Relaxed structures from a DFT study of the reaction Cl* + H* → HCl(g) (recombinative desorption) at neighbouring atoms of two dimers in one row (Ge-Cl and Sn-H) on otherwise clean Ge(001)-2×1

They can include metastable forms and reference structures, such as a clean host or a free molecule. Learned potentials proposed many of the starting structures, and made any amorphous part.

A slab (ClGe111H33Sn), relaxed in r2SCAN+rVV10 with the first 64 atoms held:
146
Lattice="16.001 0 0 0 16.001 0 0 0 25" pbc="T T F"
H 2 0.829 6
H 6 0.829 6
H 10.001 0.829 6
H 14.001 0.829 6
H 2 3.171 6
H 6 3.171 6
H 10.001 3.171 6
H 14.001 3.171 6
H 2 4.829 6
H 6 4.829 6
H 10.001 4.829 6
H 14.001 4.829 6
H 2 7.171 6
H 6 7.171 6
H 10.001 7.171 6
H 14.001 7.171 6
H 2 8.83 6
H 6 8.83 6
H 10.001 8.83 6
H 14.001 8.83 6
H 2 11.172 6
H 6 11.172 6
H 10.001 11.172 6
H 14.001 11.172 6
H 2 12.83 6
H 6 12.83 6
H 10.001 12.83 6
H 14.001 12.83 6
H 2 15.172 6
H 6 15.172 6
H 10.001 15.172 6
H 14.001 15.172 6
Ge 2 2 7
Ge 6 2 7
Ge 10.001 2 7
Ge 14.001 2 7
Ge 2 6 7
Ge 6 6 7
Ge 10.001 6 7
Ge 14.001 6 7
Ge 2 10.001 7
Ge 6 10.001 7
Ge 10.001 10.001 7
Ge 14.001 10.001 7
Ge 2 14.001 7
Ge 6 14.001 7
Ge 10.001 14.001 7
Ge 14.001 14.001 7
Ge 0 2 8.414
Ge 4 2 8.414
Ge 8.001 2 8.414
Ge 12.001 2 8.414
Ge 0 6 8.414
Ge 4 6 8.414
Ge 8.001 6 8.414
Ge 12.001 6 8.414
Ge 0 10.001 8.414
Ge 4 10.001 8.414
Ge 8.001 10.001 8.414
Ge 12.001 10.001 8.414
Ge 0 14.001 8.414
Ge 4 14.001 8.414
Ge 8.001 14.001 8.414
Ge 12.001 14.001 8.414
Ge 4.016 -0.001 9.827
Ge 7.946 0 9.832
Ge 12.011 0.004 9.826
Ge 15.938 0.001 9.822
Ge 4.051 3.997 9.814
Ge 7.98 4.001 9.82
Ge 12.065 4 9.819
Ge 15.988 3.999 9.82
Ge 4.011 8 9.821
Ge 7.946 8.003 9.823
Ge 12.022 8 9.82
Ge 15.942 8.001 9.82
Ge 4.064 12.004 9.822
Ge 7.991 11.997 9.836
Ge 12.053 11.998 9.834
Ge 15.989 12.003 9.823
Ge 2.028 3.999 11.144
Ge 10.029 3.991 11.133
Ge 1.968 8.002 11.145
Ge 9.984 8.022 11.142
Ge 2.033 12.006 11.143
Ge 1.967 15.999 11.144
Ge 10.032 12.009 11.182
Ge 9.977 15.984 11.162
Ge 13.97 0 11.323
Ge 6.013 3.982 11.309
Ge 14.034 3.991 11.32
Ge 5.972 8.005 11.317
Ge 13.977 8.006 11.324
Ge 6.024 12.017 11.332
Ge 14.031 12.015 11.324
Ge 5.973 15.99 11.333
Ge 1.996 1.999 12.531
Ge 10.006 2.006 12.536
Ge 1.996 6 12.532
Ge 10.002 6.008 12.498
Ge 1.996 10.004 12.531
Ge 1.996 14.002 12.541
Ge 9.968 9.984 12.572
Ge 9.964 14.007 12.575
Ge 5.948 5.985 12.746
Ge 5.987 1.996 12.787
Ge 13.999 1.997 12.788
Ge 14.02 5.993 12.766
Ge 5.967 10.004 12.773
Ge 14.009 10.011 12.776
Ge 6.016 14.006 12.818
Ge 13.98 14.013 12.792
Ge 8.045 5.939 14.038
Ge 8.072 1.84 14.124
Ge 0.083 1.866 14.127
Ge 3.903 2.123 14.129
Ge 11.914 2.119 14.132
Ge 11.926 5.85 14.079
Ge 3.899 5.866 14.134
Ge 0.087 6.126 14.125
Ge 0.085 9.878 14.121
Ge 8.039 10.035 14.1
Ge 3.9 10.137 14.131
Ge 11.942 10.219 14.127
Ge 3.915 13.867 14.131
Ge 11.904 13.873 14.145
Ge 0.072 14.133 14.125
Ge 8.1 14.114 14.153
Ge 9.027 3.912 14.933
Ge 0.983 3.995 14.913
Ge 3.009 8.003 14.912
Ge 11.236 8.03 14.888
Ge 0.978 12.008 14.914
Ge 3.007 15.992 14.917
Ge 10.984 15.998 14.916
Ge 8.746 7.971 15.186
Sn 8.845 12.038 15.596
Ge 8.601 0 15.728
Ge 3.373 3.993 15.748
Ge 11.421 4.01 15.742
Ge 0.614 8.003 15.736
Ge 0.615 15.998 15.742
Ge 3.369 12.004 15.751
Ge 11.588 12.027 15.832
H 8.015 11.993 17.107
Cl 8.292 7.908 17.327

A slab (Ge111H32Sn), relaxed in r2SCAN+rVV10 with the first 64 atoms held:
144
Lattice="16.001 0 0 0 16.001 0 0 0 25" pbc="T T F"
H 2 0.829 6
H 6 0.829 6
H 10.001 0.829 6
H 14.001 0.829 6
H 2 3.171 6
H 6 3.171 6
H 10.001 3.171 6
H 14.001 3.171 6
H 2 4.829 6
H 6 4.829 6
H 10.001 4.829 6
H 14.001 4.829 6
H 2 7.171 6
H 6 7.171 6
H 10.001 7.171 6
H 14.001 7.171 6
H 2 8.83 6
H 6 8.83 6
H 10.001 8.83 6
H 14.001 8.83 6
H 2 11.172 6
H 6 11.172 6
H 10.001 11.172 6
H 14.001 11.172 6
H 2 12.83 6
H 6 12.83 6
H 10.001 12.83 6
H 14.001 12.83 6
H 2 15.172 6
H 6 15.172 6
H 10.001 15.172 6
H 14.001 15.172 6
Ge 2 2 7
Ge 6 2 7
Ge 10.001 2 7
Ge 14.001 2 7
Ge 2 6 7
Ge 6 6 7
Ge 10.001 6 7
Ge 14.001 6 7
Ge 2 10.001 7
Ge 6 10.001 7
Ge 10.001 10.001 7
Ge 14.001 10.001 7
Ge 2 14.001 7
Ge 6 14.001 7
Ge 10.001 14.001 7
Ge 14.001 14.001 7
Ge 0 2 8.414
Ge 4 2 8.414
Ge 8.001 2 8.414
Ge 12.001 2 8.414
Ge 0 6 8.414
Ge 4 6 8.414
Ge 8.001 6 8.414
Ge 12.001 6 8.414
Ge 0 10.001 8.414
Ge 4 10.001 8.414
Ge 8.001 10.001 8.414
Ge 12.001 10.001 8.414
Ge 0 14.001 8.414
Ge 4 14.001 8.414
Ge 8.001 14.001 8.414
Ge 12.001 14.001 8.414
Ge 4.01 0.001 9.822
Ge 12.016 -0.001 9.823
Ge 15.938 0.001 9.821
Ge 4.063 4 9.821
Ge 7.988 4 9.824
Ge 12.067 4 9.82
Ge 15.989 4.001 9.824
Ge 4.01 7.999 9.822
Ge 7.94 8.002 9.826
Ge 12.016 8 9.823
Ge 15.939 8 9.821
Ge 4.067 12.001 9.827
Ge 7.988 12.001 9.827
Ge 12.058 12.001 9.831
Ge 15.986 12.001 9.824
Ge 7.94 15.999 9.826
Ge 1.966 0.002 11.144
Ge 2.034 4.004 11.143
Ge 10.037 4.001 11.138
Ge 1.966 8.002 11.144
Ge 9.974 8.001 11.149
Ge 2.032 12.004 11.142
Ge 9.974 15.997 11.148
Ge 10.026 12.001 11.161
Ge 5.965 0.005 11.323
Ge 13.973 0.004 11.323
Ge 6.028 4 11.324
Ge 14.033 4 11.327
Ge 5.965 7.995 11.323
Ge 13.973 7.997 11.324
Ge 6.036 12 11.338
Ge 14.029 12 11.33
Ge 2 2.004 12.532
Ge 10.004 2.003 12.526
Ge 2 6.002 12.535
Ge 10.004 5.997 12.532
Ge 1.997 10.004 12.531
Ge 1.997 14.003 12.534
Ge 9.991 9.995 12.553
Ge 9.99 14.005 12.556
Ge 5.997 2.003 12.786
Ge 14.001 2 12.787
Ge 5.997 5.997 12.785
Ge 14.002 5.999 12.787
Ge 5.99 9.988 12.79
Ge 14 9.992 12.784
Ge 5.99 14.012 12.788
Ge 14 14.008 12.782
Ge 0.086 1.868 14.125
Ge 8.088 1.894 14.113
Ge 3.912 2.13 14.126
Ge 11.915 2.13 14.122
Ge 3.914 5.868 14.129
Ge 11.917 5.871 14.125
Ge 0.085 6.127 14.126
Ge 8.085 6.108 14.118
Ge 8.066 9.777 14.121
Ge 0.082 9.866 14.125
Ge 3.906 10.127 14.127
Ge 11.927 10.128 14.139
Ge 3.909 13.87 14.13
Ge 11.929 13.871 14.141
Ge 0.081 14.129 14.125
Ge 8.063 14.224 14.124
Ge 3.01 -0.001 14.911
Ge 11.009 0.004 14.911
Ge 0.984 3.997 14.914
Ge 8.994 4.001 14.9
Ge 3.01 7.996 14.913
Ge 11.01 7.996 14.915
Ge 0.978 11.997 14.911
Sn 9.027 12.001 15.113
Ge 8.619 0.059 15.74
Ge 3.376 3.998 15.743
Ge 11.381 3.999 15.739
Ge 8.62 7.945 15.741
Ge 0.62 7.997 15.74
Ge 3.371 11.998 15.742
Ge 0.62 15.999 15.739
Ge 11.655 11.999 15.82

A slab (ClGe111H35Sn), relaxed in r2SCAN+rVV10 with the first 64 atoms held:
148
Lattice="16.001 0 0 0 16.001 0 0 0 25" pbc="T T F"
H 2 0.829 6
H 6 0.829 6
H 10.001 0.829 6
H 14.001 0.829 6
H 2 3.171 6
H 6 3.171 6
H 10.001 3.171 6
H 14.001 3.171 6
H 2 4.829 6
H 6 4.829 6
H 10.001 4.829 6
H 14.001 4.829 6
H 2 7.171 6
H 6 7.171 6
H 10.001 7.171 6
H 14.001 7.171 6
H 2 8.83 6
H 6 8.83 6
H 10.001 8.83 6
H 14.001 8.83 6
H 2 11.172 6
H 6 11.172 6
H 10.001 11.172 6
H 14.001 11.172 6
H 2 12.83 6
H 6 12.83 6
H 10.001 12.83 6
H 14.001 12.83 6
H 2 15.172 6
H 6 15.172 6
H 10.001 15.172 6
H 14.001 15.172 6
Ge 2 2 7
Ge 6 2 7
Ge 10.001 2 7
Ge 14.001 2 7
Ge 2 6 7
Ge 6 6 7
Ge 10.001 6 7
Ge 14.001 6 7
Ge 2 10.001 7
Ge 6 10.001 7
Ge 10.001 10.001 7
Ge 14.001 10.001 7
Ge 2 14.001 7
Ge 6 14.001 7
Ge 10.001 14.001 7
Ge 14.001 14.001 7
Ge 0 2 8.414
Ge 4 2 8.414
Ge 8.001 2 8.414
Ge 12.001 2 8.414
Ge 0 6 8.414
Ge 4 6 8.414
Ge 8.001 6 8.414
Ge 12.001 6 8.414
Ge 0 10.001 8.414
Ge 4 10.001 8.414
Ge 8.001 10.001 8.414
Ge 12.001 10.001 8.414
Ge 0 14.001 8.414
Ge 4 14.001 8.414
Ge 8.001 14.001 8.414
Ge 12.001 14.001 8.414
Ge 4.056 0.004 9.818
Ge 7.993 0.003 9.826
Ge 12.056 0.001 9.828
Ge 15.983 0.001 9.826
Ge 4.016 4 9.825
Ge 7.94 3.999 9.825
Ge 12.015 3.995 9.821
Ge 15.943 3.998 9.819
Ge 4.058 7.998 9.821
Ge 7.984 8 9.822
Ge 12.045 8.001 9.826
Ge 15.986 8 9.824
Ge 4.018 12.001 9.827
Ge 7.955 12 9.825
Ge 12.019 12.001 9.822
Ge 15.941 12.002 9.822
Ge 2.029 0 11.143
Ge 1.97 4 11.144
Ge 9.975 3.998 11.144
Ge 2.03 8.001 11.145
Ge 1.97 12.002 11.145
Ge 10.016 8.012 11.157
Ge 9.984 11.995 11.151
Ge 10.029 15.987 11.164
Ge 6.024 0.015 11.313
Ge 5.973 4.006 11.331
Ge 13.976 3.991 11.318
Ge 6.024 7.989 11.32
Ge 14.021 8.002 11.318
Ge 5.985 12.001 11.325
Ge 13.976 12.009 11.328
Ge 14.025 15.997 11.332
Ge 2 1.999 12.533
Ge 2.001 6 12.533
Ge 9.967 5.994 12.514
Ge 1.999 10.001 12.535
Ge 9.999 10.009 12.535
Ge 2 14.003 12.534
Ge 10.038 13.986 12.537
Ge 9.999 2 12.55
Ge 5.995 2.006 12.79
Ge 14.006 2 12.79
Ge 6.011 5.997 12.802
Ge 14.022 5.993 12.765
Ge 5.982 9.992 12.771
Ge 14.01 9.998 12.775
Ge 5.978 14.02 12.763
Ge 13.989 14.006 12.801
Ge 3.91 1.875 14.129
Ge 11.925 1.857 14.144
Ge 0.089 2.127 14.13
Ge 8.071 2.185 14.149
Ge 0.09 5.869 14.131
Ge 8.114 5.861 14.116
Ge 11.914 6.009 14.057
Ge 3.916 6.134 14.126
Ge 3.911 9.869 14.129
Ge 8.081 9.971 14.065
Ge 11.906 10.006 14.071
Ge 0.085 10.13 14.127
Ge 0.084 13.87 14.124
Ge 3.911 14.138 14.131
Ge 8.079 14.055 14.059
Ge 11.897 14.093 14.129
Ge 9.041 0.105 14.921
Ge 3.014 4.007 14.915
Ge 0.988 8.001 14.914
Ge 3.02 12.002 14.913
Ge 0.986 15.997 14.916
Ge 10.962 3.947 14.952
Ge 8.746 7.939 15.244
Ge 11.247 7.999 15.318
Ge 11.435 12.026 15.373
Sn 8.775 12.011 15.556
Ge 3.378 0.007 15.746
Ge 0.623 3.998 15.744
Ge 3.381 8 15.749
Ge 0.626 12.002 15.739
Ge 11.419 15.979 15.741
Ge 8.575 4.031 15.772
H 11.749 7.968 16.769
H 12.081 11.984 16.768
H 8.108 12.056 17.136
Cl 8.055 8.023 17.326

A slab (ClGe111H33Sn), relaxed in r2SCAN+rVV10 with the first 64 atoms held:
146
Lattice="16.001 0 0 0 16.001 0 0 0 25" pbc="T T F"
H 2 0.829 6
H 6 0.829 6
H 10.001 0.829 6
H 14.001 0.829 6
H 2 3.171 6
H 6 3.171 6
H 10.001 3.171 6
H 14.001 3.171 6
H 2 4.829 6
H 6 4.829 6
H 10.001 4.829 6
H 14.001 4.829 6
H 2 7.171 6
H 6 7.171 6
H 10.001 7.171 6
H 14.001 7.171 6
H 2 8.83 6
H 6 8.83 6
H 10.001 8.83 6
H 14.001 8.83 6
H 2 11.172 6
H 6 11.172 6
H 10.001 11.172 6
H 14.001 11.172 6
H 2 12.83 6
H 6 12.83 6
H 10.001 12.83 6
H 14.001 12.83 6
H 2 15.172 6
H 6 15.172 6
H 10.001 15.172 6
H 14.001 15.172 6
Ge 2 2 7
Ge 6 2 7
Ge 10.001 2 7
Ge 14.001 2 7
Ge 2 6 7
Ge 6 6 7
Ge 10.001 6 7
Ge 14.001 6 7
Ge 2 10.001 7
Ge 6 10.001 7
Ge 10.001 10.001 7
Ge 14.001 10.001 7
Ge 2 14.001 7
Ge 6 14.001 7
Ge 10.001 14.001 7
Ge 14.001 14.001 7
Ge 0 2 8.414
Ge 4 2 8.414
Ge 8.001 2 8.414
Ge 12.001 2 8.414
Ge 0 6 8.414
Ge 4 6 8.414
Ge 8.001 6 8.414
Ge 12.001 6 8.414
Ge 0 10.001 8.414
Ge 4 10.001 8.414
Ge 8.001 10.001 8.414
Ge 12.001 10.001 8.414
Ge 0 14.001 8.414
Ge 4 14.001 8.414
Ge 8.001 14.001 8.414
Ge 12.001 14.001 8.414
Ge 4.051 0.005 9.813
Ge 12.059 -0.001 9.824
Ge 15.988 0.004 9.818
Ge 4.012 4.002 9.827
Ge 7.938 4.001 9.829
Ge 12.011 3.995 9.825
Ge 15.935 4.002 9.824
Ge 4.06 7.996 9.818
Ge 7.995 8.004 9.835
Ge 12.057 8.002 9.829
Ge 15.992 7.998 9.821
Ge 4.016 12 9.826
Ge 7.946 12 9.826
Ge 12.022 12 9.821
Ge 15.942 12 9.821
Ge 7.986 15.998 9.826
Ge 2.027 0.004 11.142
Ge 1.964 4.003 11.146
Ge 2.034 7.998 11.144
Ge 1.97 11.999 11.145
Ge 9.984 11.978 11.145
Ge 9.972 3.996 11.151
Ge 10.039 7.993 11.177
Ge 10.031 15.988 11.156
Ge 6.013 0.023 11.307
Ge 14.033 0.014 11.317
Ge 5.968 4.015 11.333
Ge 13.967 4.004 11.328
Ge 6.02 7.984 11.318
Ge 14.035 7.988 11.316
Ge 5.978 11.998 11.329
Ge 13.975 11.998 11.326
Ge 1.994 2.001 12.533
Ge 9.999 1.984 12.546
Ge 1.998 6.002 12.54
Ge 9.971 5.979 12.549
Ge 1.996 9.999 12.535
Ge 1.996 14.003 12.527
Ge 9.997 13.968 12.532
Ge 9.972 10.016 12.565
Ge 5.986 2.012 12.786
Ge 13.996 2.007 12.788
Ge 6.012 6.005 12.813
Ge 13.981 6 12.794
Ge 5.964 9.981 12.769
Ge 14.007 9.984 12.768
Ge 5.95 14.028 12.75
Ge 14.02 14.017 12.764
Ge 3.903 1.882 14.129
Ge 11.911 1.906 14.134
Ge 0.079 2.136 14.128
Ge 8.06 2.215 14.137
Ge 0.073 5.872 14.125
Ge 8.111 5.901 14.131
Ge 3.915 6.14 14.136
Ge 11.895 6.153 14.136
Ge 11.937 9.807 14.117
Ge 3.903 9.864 14.136
Ge 8.045 9.893 14.082
Ge 0.08 10.122 14.12
Ge 0.087 13.878 14.12
Ge 3.896 14.141 14.131
Ge 8.036 14.09 14.054
Ge 11.942 14.171 14.097
Ge 0.98 0.008 14.914
Ge 9.009 0.137 14.918
Ge 3.007 4.015 14.916
Ge 10.983 4.033 14.915
Ge 0.981 7.996 14.916
Ge 3.011 12 14.908
Ge 11.311 11.991 14.945
Ge 8.852 7.928 15.303
Sn 8.687 12 15.491
Ge 3.371 0.012 15.747
Ge 11.398 0.021 15.741
Ge 0.615 4.006 15.741
Ge 0.615 12 15.73
Ge 8.602 4.049 15.751
Ge 3.371 8 15.76
Ge 11.387 7.991 15.796
H 8.306 12.083 17.161
Cl 7.842 8.002 17.268
